Relaxed structures: amorphous Sn57Zn24Hf11Ga8 oxide

A learned potential made each cell by melting and quenching, and DFT then relaxed it at 0 K.

A cell of the glass, with its volume free (Ga2Hf4O62Sn21Zn9), relaxed in r2SCAN+rVV10:
98
Lattice="10.7556 0 0 0 10.7556 0 0 0 10.7556" pbc="T T T"
Zn 9.337 9.61 0.034
Hf 0.616 6.814 0.302
O 4.607 8.318 0.335
O 9.035 0.741 0.445
O 4.056 3.757 0.354
Sn 2.116 0.196 0.634
O 4.117 0.88 0.714
O 7.676 3.409 0.711
O 7.814 6.023 0.742
O 0.501 9.685 0.708
Sn 5.999 9.819 1.024
Sn 9.356 4.304 1.202
Ga 2.492 4.698 1.213
O 7.718 8.84 1.198
O 0.475 5.074 1.455
O 6.658 0.866 1.783
Ga 4.225 2.433 1.753
O 1.759 7.437 1.845
O 3.873 5.742 2.095
O 10.029 7.534 2.065
Sn 3.726 7.769 2.145
O 10.189 2.716 2.202
O 2.751 9.652 2.196
Zn 9.15 1.064 2.346
O 2.621 3.316 2.449
Sn 8.068 7.17 2.371
O 1.359 0.809 2.585
Sn 0.512 9.022 2.63
O 5.65 3.296 2.704
O 5.161 9.264 2.704
O 8.641 5.155 2.893
O 6.079 6.915 2.971
O 9.625 10.122 3.277
O 4.281 1.316 3.392
Sn 1.015 2.625 3.414
Sn 5.362 5.116 3.413
Sn 6.314 1.513 3.726
Sn 2.783 0.014 3.929
O 8.188 2.191 3.889
O 3.831 7.564 4.191
O 7.853 7.996 4.287
Hf 5.608 8.61 4.521
O 1.373 9.27 4.455
O 6.784 10.412 4.505
Sn 8.745 4.049 4.572
O 0.076 3.805 4.707
O 4.068 4.569 4.871
O 6.882 5.024 4.92
O 2.144 1.726 4.967
Sn 8.63 9.821 5.006
Zn 3.839 2.636 5.151
O 4.162 9.983 5.18
O 9.419 5.853 5.435
O 5.694 2.214 5.547
Zn 2.423 8.02 5.55
Zn 0.609 5.329 5.804
O 9.745 0.338 5.945
Sn 7.711 6.619 6.075
O 5.68 7.129 6.089
O 2.335 6.176 6.327
O 8.393 3.374 6.518
Sn 4.294 5.702 6.512
O 7.949 8.623 6.645
Zn 3.71 10.39 6.983
O 7.176 0.612 7.29
Hf 6.669 2.537 7.26
O 2.687 8.752 7.333
O 5.379 4.235 7.442
O 0.147 5.461 7.659
Sn 9.561 0.889 7.818
O 3.562 1.329 7.817
O 0.006 2.621 7.765
O 7.997 5.694 7.943
Sn 9.496 4.177 8.131
O 5.057 9.458 8.09
O 0.69 0.257 8.258
O 2.673 3.819 8.251
Sn 7.054 9.588 8.266
Sn 1.779 1.99 8.495
Zn 1.837 5.76 8.472
O 4.112 6.185 8.565
Zn 1.209 9.279 8.616
O 8.391 2.393 8.806
O 8.915 10.073 8.867
Sn 4.401 4.1 9.227
Hf 3.811 8.224 9.166
O 5.779 2.478 9.26
O 6.759 7.891 9.26
Zn 4.503 0.741 9.487
O 1.77 7.697 9.499
Sn 8.23 6.68 9.709
O 2.954 10.052 9.756
O 9.667 4.989 9.998
O 9.837 7.762 10.027
O 6.372 10.748 10.009
O 2.121 5.536 10.412
O 1.665 1.907 10.464
Sn 7.434 1.725 10.586

A cell of the glass, with its volume free (Ga4Hf4O65Sn21Zn9), relaxed in r2SCAN+rVV10:
103
Lattice="10.9123 0 0 0 10.9123 0 0 0 10.9123" pbc="T T T"
O 8.041 4.748 0.022
O 10.685 2.659 0.084
Hf 6.356 1.037 0.253
O 4.581 0.018 0.583
O 8.382 1.613 0.65
O 7.768 7.758 0.617
O 1.234 5.732 0.696
Sn 3.104 5.208 0.962
Sn 10.358 0.805 1.086
O 9.15 9.945 1.34
O 5.991 5.576 1.402
Sn 10.725 6.923 1.409
O 0.983 8.569 1.483
O 1.356 0.772 1.551
O 4.988 8.589 1.653
O 6.199 2.515 1.759
Ga 2.822 8.37 1.84
Zn 7.814 5.167 2.018
O 9.773 5.366 2.089
O 6.685 10.778 2.225
O 3.315 6.652 2.396
O 3.453 3.982 2.471
O 3.996 1.301 2.643
Sn 7.988 8.844 2.557
Sn 7.82 1.699 2.802
Sn 5.351 6.719 2.901
Sn 4.74 10.348 2.85
O 9.687 1.038 3.049
Sn 2.104 1.709 3.106
O 8.349 3.585 3.064
O 9.807 7.9 3.059
O 7.273 7.126 3.234
O 2.862 9.663 3.179
Sn 5.029 2.995 3.38
O 0.894 3.306 3.407
Sn 10.048 4.3 3.834
Zn 2.317 4.592 4.062
O 5.719 4.841 4.123
O 4.876 7.953 4.33
O 8.039 9.942 4.286
O 6.563 1.866 4.353
O 0.406 5.746 4.521
O 1.121 0.74 4.619
O 3.412 2.743 4.587
Zn 9.862 10.708 4.703
O 4.95 10.665 4.84
O 8.746 5.53 5.001
Hf 9.992 7.246 4.975
Zn 1.911 9.715 4.954
O 2.858 5.957 5.29
O 9.917 3.014 5.409
O 0.044 9.154 5.419
Sn 6.8 0.132 5.548
Ga 7.009 5.116 5.497
Ga 0.627 2.173 5.71
Sn 4.243 7.207 6.024
O 8.59 0.721 6.178
O 1.608 3.631 6.213
O 8.657 7.903 6.249
O 3.174 8.92 6.286
Zn 3.273 2.49 6.457
O 6.133 6.488 6.5
O 7.299 3.637 6.68
O 2.655 0.698 6.863
Sn 1.618 5.544 6.852
O 6.133 9.481 6.856
O 5.618 1.193 6.966
Sn 4.304 10.442 6.99
Sn 9.008 2.463 7.123
O 10.903 6.712 7.062
O 10.86 1.412 7.302
Zn 10.386 8.872 7.368
O 4.262 3.639 7.521
Hf 7.249 7.94 7.614
O 3.372 6.509 7.724
Ga 1.287 0.446 8.149
Sn 6.023 2.872 8.113
Zn 9.642 5.821 8.247
O 1.062 9.508 8.376
O 9.785 3.897 8.453
O 8.766 9.157 8.452
O 1.713 4.797 8.713
O 8 6.478 8.838
O 7.876 2.118 8.866
Sn 3.793 4.958 8.991
O 4.098 10.302 8.952
O 5.869 4.651 9.173
O 5.911 7.843 9.326
O 1.857 1.403 9.56
O 5.331 1.96 9.768
Zn 1.307 3.257 9.899
Zn 3.593 1.113 10.113
Sn 8.967 3.221 10.231
O 6.888 10.188 10.34
O 10.538 10.58 10.317
Hf 6.565 6.126 10.377
O 10.372 7.755 10.432
Sn 1.036 9.106 10.359
Sn 4.928 9.194 10.416
Sn 8.713 9.184 10.415
O 3.173 3.696 10.542
O 4.253 6.214 10.535
O 2.947 8.723 10.852

A cell of the glass, with its volume free (Ga2Hf4O62Sn21Zn9), relaxed in r2SCAN+rVV10:
98
Lattice="10.7091 0 0 0 10.7091 0 0 0 10.7091" pbc="T T T"
O 7.64 10.287 0.247
O 7.525 7.233 0.381
O 10.372 4.578 0.463
O 4.633 7.491 0.572
Sn 6.255 8.804 0.563
O 2.193 5.527 0.715
Hf 0.864 8.878 0.68
O 5.128 10.566 0.839
Sn 8.71 3.428 0.851
O 0.948 0.203 1.069
Zn 3.55 0.803 1.389
O 7.174 2.4 1.416
O 5.201 5.066 1.516
O 1.324 2.63 1.647
O 7.961 5.043 1.776
Sn 7.104 0.512 1.935
Sn 8.852 6.834 1.915
Sn 3.628 6.393 1.963
Sn 0.939 4.532 2.067
O 9.83 8.528 2.12
O 2.404 8.16 2.19
O 6.628 9.166 2.517
Sn 0.2 1.251 2.71
O 8.999 0.442 2.906
O 9.742 3.12 2.948
Ga 6.395 5.397 2.936
O 10.553 6.017 2.851
O 2.973 0.532 3.162
O 2.417 5.283 3.197
O 5.738 0.949 3.262
O 4.958 6.729 3.497
O 7.542 6.866 3.5
O 0.639 10.098 3.577
Hf 2.475 9.284 3.846
Sn 9.499 9.466 4.021
O 4.037 3.323 4.205
O 6.872 4.11 4.247
Hf 6.132 8.277 4.293
O 0.945 2.003 4.46
Sn 5.836 2.4 4.498
Ga 0.247 6.428 4.653
Sn 2.903 1.756 4.784
Sn 8.89 3.425 4.838
O 4.349 9.187 4.763
Zn 3.156 4.904 4.889
O 1.792 7.722 4.887
O 7.67 9.542 4.901
O 9.764 7.792 5.036
O 9.453 5.242 5.298
O 7.584 1.908 5.408
O 9.813 0.02 5.763
O 4.652 1.339 5.771
O 1.384 5.417 5.829
O 2.268 10.653 5.763
Zn 8.397 6.744 5.931
O 6.488 7.156 6.124
O 3.907 6.047 6.159
O 10.017 2.741 6.396
Sn 7.92 0.169 6.534
Sn 0.59 1.11 6.539
Sn 4.188 10.188 6.585
O 2.215 2.544 6.713
Sn 2.216 7.105 6.79
Zn 0.631 4.035 6.945
O 6.138 9.994 6.922
Sn 5.552 5.602 7.106
O 7.298 4.498 7.185
O 0.674 8.176 7.377
O 3.647 8.424 7.444
O 4.85 3.716 7.589
O 8.425 7.079 8.031
Zn 6.875 8.416 7.963
O 8.542 9.641 8.039
O 3.701 0.521 8.189
O 7.861 1.443 8.168
O 10.532 5.192 8.249
O 0.488 0.954 8.499
Hf 3.434 2.48 8.545
Sn 6.695 2.995 8.458
Zn 8.677 5.224 8.495
O 2.565 6.298 8.684
Sn 9.956 8.253 8.663
O 5.435 6.347 8.948
O 1.733 3.493 9.298
O 5.568 9.014 9.349
Sn 3.87 7.774 9.389
Zn 8.895 0.322 9.624
O 5.294 2.199 9.552
Zn 5.003 0.26 9.66
Sn 1.047 5.432 9.769
O 7.64 4.199 9.858
O 10.247 9.622 10.057
O 2.402 8.825 10.194
Sn 0.977 1.734 10.308
O 0.033 7.159 10.333
O 2.976 1.557 10.414
O 9.706 1.886 10.704
Zn 6.289 5.634 10.675

A cell of the glass, with its volume free (Ga4Hf4O64Sn21Zn8), relaxed in r2SCAN+rVV10:
101
Lattice="10.785 0 0 0 10.785 0 0 0 10.785" pbc="T T T"
O 5.527 2.374 0.025
O 0.067 3.142 0.049
Sn 3.773 8.515 0.3
O 1.633 8.971 0.378
O 3.126 4.383 0.511
O 10.363 7.07 0.514
Zn 6.863 0.902 0.551
Sn 10.395 5.09 0.568
O 0.764 0.612 0.868
Sn 1.782 2.686 1.015
O 5.823 5.414 1.167
O 7.737 7.618 1.22
O 8.49 1.909 1.325
Sn 4.873 3.623 1.456
O 3.486 2.172 1.928
O 1.128 5.227 1.934
O 9.752 9.195 1.929
Zn 2.876 5.892 2.017
O 3.808 7.55 2.007
O 6.007 10.669 2.024
Sn 0.904 9.8 2.244
Ga 4.288 0.579 2.336
O 9.492 4.495 2.272
O 6.389 2.896 2.41
O 2.989 10.088 2.545
O 0.854 2.639 2.783
Hf 8.201 3.101 3.037
Sn 8.424 8.075 3.04
Zn 5.869 5.713 3.118
O 4.086 4.817 3.205
O 1.435 8.318 3.492
O 0.233 0.158 3.739
Hf 0.434 4.411 3.713
Ga 3.428 8.589 3.662
O 4.97 1.342 3.934
O 6.889 7.098 3.972
Sn 6.533 0.101 4.059
O 7.173 4.588 4.086
O 9.625 6.863 4.095
O 8.208 1.375 4.15
O 8.102 9.617 4.284
Zn 1.546 1.652 4.414
O 5.182 9.298 4.408
O 1.415 5.924 4.715
O 3.877 7.128 4.726
O 9.605 4.02 4.812
O 1.951 3.564 4.911
Sn 9.605 0.173 5.125
O 2.83 0.387 5.133
Hf 3.311 5.081 5.18
Sn 0.464 7.632 5.16
Hf 8.33 5.542 5.316
Sn 5.711 7.723 5.609
Sn 4.33 1.442 5.858
O 4.428 3.444 5.93
O 10.078 9.15 6.009
O 6.145 0.532 6.097
O 1.98 8.509 6.126
O 0.501 1.081 6.178
O 5.123 5.821 6.226
O 7.573 7.226 6.421
O 10.167 6.568 6.743
Zn 1.885 10.484 6.683
O 8.877 1.168 6.768
O 7.628 4.385 6.868
O 2.496 5.818 7.279
Sn 5.547 4.327 7.42
O 4.882 8.392 7.365
Sn 9.009 8.175 7.545
Ga 10.421 1.871 7.6
Zn 0.567 5.255 7.621
Sn 3.019 7.775 7.641
O 3.539 1.059 7.669
O 7.65 9.629 7.708
Sn 7.241 0.807 7.828
O 10.216 3.693 7.895
O 6.057 2.475 7.978
O 2.215 9.518 8.417
O 3.984 3.926 8.714
Sn 8.324 4.002 8.7
Zn 6.118 9.067 8.844
O 10.348 8.605 9.041
O 0.141 0.828 9.088
O 6.497 5.038 9.079
Sn 4.481 1.811 9.245
O 8.436 2.072 9.204
O 5.985 0.237 9.309
O 7.962 7.593 9.35
Ga 2.832 5.098 9.511
O 0.973 5.43 9.619
O 3.025 7.094 9.642
Zn 0.933 7.476 9.931
Sn 1.854 10.752 9.932
O 2.551 1.891 10.055
O 5.513 7.927 10.298
O 8.644 5.054 10.351
Sn 6.855 6.37 10.556
O 8.539 10.485 10.551
Sn 9.735 1.353 10.712
O 3.776 10.453 10.679
Sn 9.136 8.595 10.756

A cell of the glass, with its volume free (Ga2Hf4O62Sn21Zn9), relaxed in r2SCAN+rVV10:
98
Lattice="10.6218 0 0 0 10.6218 0 0 0 10.6218" pbc="T T T"
Zn 3.625 8.812 0.025
Sn 5.856 2.817 0.312
O 10.242 7.063 0.332
O 5.575 9.941 0.343
Sn 6.68 8.146 0.483
O 5.416 4.717 0.789
O 1.811 4.566 0.925
O 8.304 9.293 0.951
O 1.546 1.603 1.364
O 9.718 4.456 1.406
Sn 1.505 6.447 1.444
Hf 8.715 0.836 1.641
O 7.93 6.527 1.597
O 7.531 2.809 1.689
O 3.456 9.687 1.81
O 4.943 1.915 1.932
Sn 0.617 3.208 1.92
Ga 5.111 0.009 2.022
Sn 9.444 8.031 2.049
O 3.316 6.583 2.29
O 5.896 8.195 2.434
Sn 8.027 4.708 2.472
Zn 4.585 5.046 2.539
O 10.117 9.985 2.547
O 6.978 0.402 2.64
O 9.771 2.04 2.9
O 0.183 6.815 2.884
Sn 3.807 8.306 3.153
Sn 6.337 2.231 3.501
O 6.315 4.284 3.452
O 0.926 3.713 3.837
O 8.559 7.996 3.865
O 1.929 8.5 3.904
O 4.969 10.051 3.956
O 2.132 0.996 4.108
Sn 0.729 10.245 4.087
O 8.919 4.653 4.293
O 3.806 4.914 4.315
Hf 6.633 8.356 4.387
O 7.839 1.912 4.815
Zn 9.57 6.61 4.793
Hf 9.757 2.736 4.894
O 4.643 7.733 4.858
O 5.034 2.055 4.954
O 6.724 6.463 5.032
Sn 3.766 0.593 5.109
Hf 2.081 4.615 5.293
O 10.286 0.844 5.415
O 0.11 8.997 5.63
O 0.587 6.126 5.709
Zn 7.453 4.716 5.756
Sn 4.89 5.984 5.849
Sn 1.79 7.827 5.895
O 2.905 9.592 5.973
Zn 7.455 0.585 6.209
O 7.265 9.219 6.163
O 0.456 3.563 6.362
O 2.965 6.257 6.361
O 5.714 4.271 6.538
O 2.97 3.488 6.633
O 8.648 3.439 6.751
O 8.677 6.242 6.813
Ga 10.209 10.241 6.975
O 3.666 1.17 7.091
Zn 1.602 2.24 7.36
Sn 10.051 4.915 7.495
O 6.413 1.583 7.591
Sn 4.677 2.943 7.646
O 5.821 6.747 7.623
Sn 7.621 7.8 7.736
O 1.054 0.403 7.841
O 8.851 0.682 7.819
O 1.853 8.306 7.87
Sn 2.917 10.055 7.931
O 9.597 8.578 8.064
O 4.769 9.449 8.212
Sn 8.132 2.511 8.574
O 0.71 5.821 8.732
O 4.005 4.583 8.857
Sn 5.829 0.187 9.13
O 7.248 9.264 9.136
O 1.493 2.655 9.236
O 6.624 3.84 9.241
O 9.36 4.012 9.19
Sn 0.57 7.845 9.309
Sn 5.597 5.684 9.422
O 4.667 1.917 9.524
Zn 2.162 4.439 9.548
O 7.543 6.67 9.629
Zn 9.022 10.089 9.577
O 2.82 10.459 9.867
Sn 1.12 0.894 10.185
O 7.242 1.362 10.181
O 0.23 9.642 10.177
Zn 9.064 5.525 10.431
O 5.007 7.318 10.435
O 2.181 7.473 10.516
O 9.707 1.28 10.565

A cell of the glass, with its volume free (Ga4Hf4O65Sn21Zn9), relaxed in r2SCAN+rVV10:
103
Lattice="10.89 0 0 0 10.89 0 0 0 10.89" pbc="T T T"
O 6.145 1.391 0.07
O 9.874 5.234 0.115
O 7.4 3.574 0.286
O 6.485 9.445 0.401
O 4.481 4.772 0.513
O 6.821 6.413 0.803
O 9.676 9.375 0.8
Sn 5.606 3.221 1.044
Sn 7.965 8.185 1.063
O 1.209 1.514 1.231
O 2.428 7.836 1.186
Sn 0.344 8.101 1.312
Sn 5.308 10.868 1.314
Sn 2.745 5.422 1.479
O 8.471 1.084 1.683
Sn 10.269 1.992 1.83
O 4.455 1.834 1.859
Ga 10.149 5.337 1.968
O 0.907 6.164 2.082
O 9.506 7.164 2.117
Ga 2.657 2.079 2.234
O 4.308 9.385 2.514
O 2.437 3.833 2.566
O 9.964 3.739 2.828
O 5.963 4.145 2.782
Sn 6.253 6.105 2.799
O 3.934 6.425 2.845
O 7.087 7.996 2.896
O 0.97 9.199 2.904
O 6.302 0.052 3.077
Sn 2.739 8.177 3.241
O 2.815 0.7 3.457
O 10.305 0.958 3.58
O 8.23 5.617 3.704
Sn 8.181 0.501 3.776
O 7.792 2.437 4.052
O 8.923 9.57 4.097
Sn 8.702 7.559 4.162
Sn 4.533 10.47 4.223
Hf 1.076 0.019 4.258
Zn 5.976 3.084 4.473
O 5.684 6.468 4.666
Hf 8.883 3.933 4.815
O 2.162 6.675 4.796
O 2.822 9.459 4.804
O 4.978 1.373 4.981
O 4.246 3.851 5.042
O 10.443 7.636 5.042
Sn 3.887 5.746 5.078
O 1.58 1.893 5.345
O 10.882 4.759 5.689
O 5.563 9.723 5.706
O 8.022 0.344 6.028
O 7.223 4.164 6.019
O 7.865 7.449 5.998
O 0.287 10.364 5.955
Sn 3.505 2.202 6.078
O 9.606 2.651 6.141
Zn 5.918 7.917 6.109
Zn 9.337 9.664 6.084
Sn 0.616 6.601 6.298
Zn 6.134 0.503 6.65
O 4.308 6.827 6.747
Sn 0.551 3.041 6.792
O 2.526 3.656 7.037
O 1.416 8.294 7.176
O 2.965 0.645 7.331
O 5.222 2.325 7.281
Zn 9.039 1.321 7.455
Hf 1.297 10.367 7.705
Hf 6.498 3.741 7.809
O 0.18 1.322 7.919
O 10.05 6.207 7.9
O 9.423 8.949 7.885
Sn 8.289 7.204 7.952
O 1.894 5.974 8.081
Sn 3.116 7.625 8.089
O 6.468 8.164 8.085
O 5.594 0.044 8.524
O 7.833 2.477 8.604
O 0.623 3.809 8.772
O 4.775 4.499 8.767
O 7.27 5.561 8.77
O 2.977 9.526 8.771
Sn 2.826 3.983 9.002
Ga 3.857 0.492 9.073
Sn 6.83 9.639 9.303
Sn 0.303 5.707 9.524
O 8.448 10.831 9.51
O 0.561 10.369 9.6
O 2.861 2.074 9.675
Ga 9.914 9.338 9.723
O 4.11 7.345 9.792
Zn 0.802 1.551 9.945
O 8.305 8.033 9.947
Zn 5.4 5.977 9.974
O 0.27 7.652 10.211
Sn 8.093 1.721 10.516
O 1.995 5.067 10.546
Zn 8.047 5.229 10.526
O 9.999 2.264 10.728
Zn 3.296 8.867 10.724
O 3.886 10.655 10.858
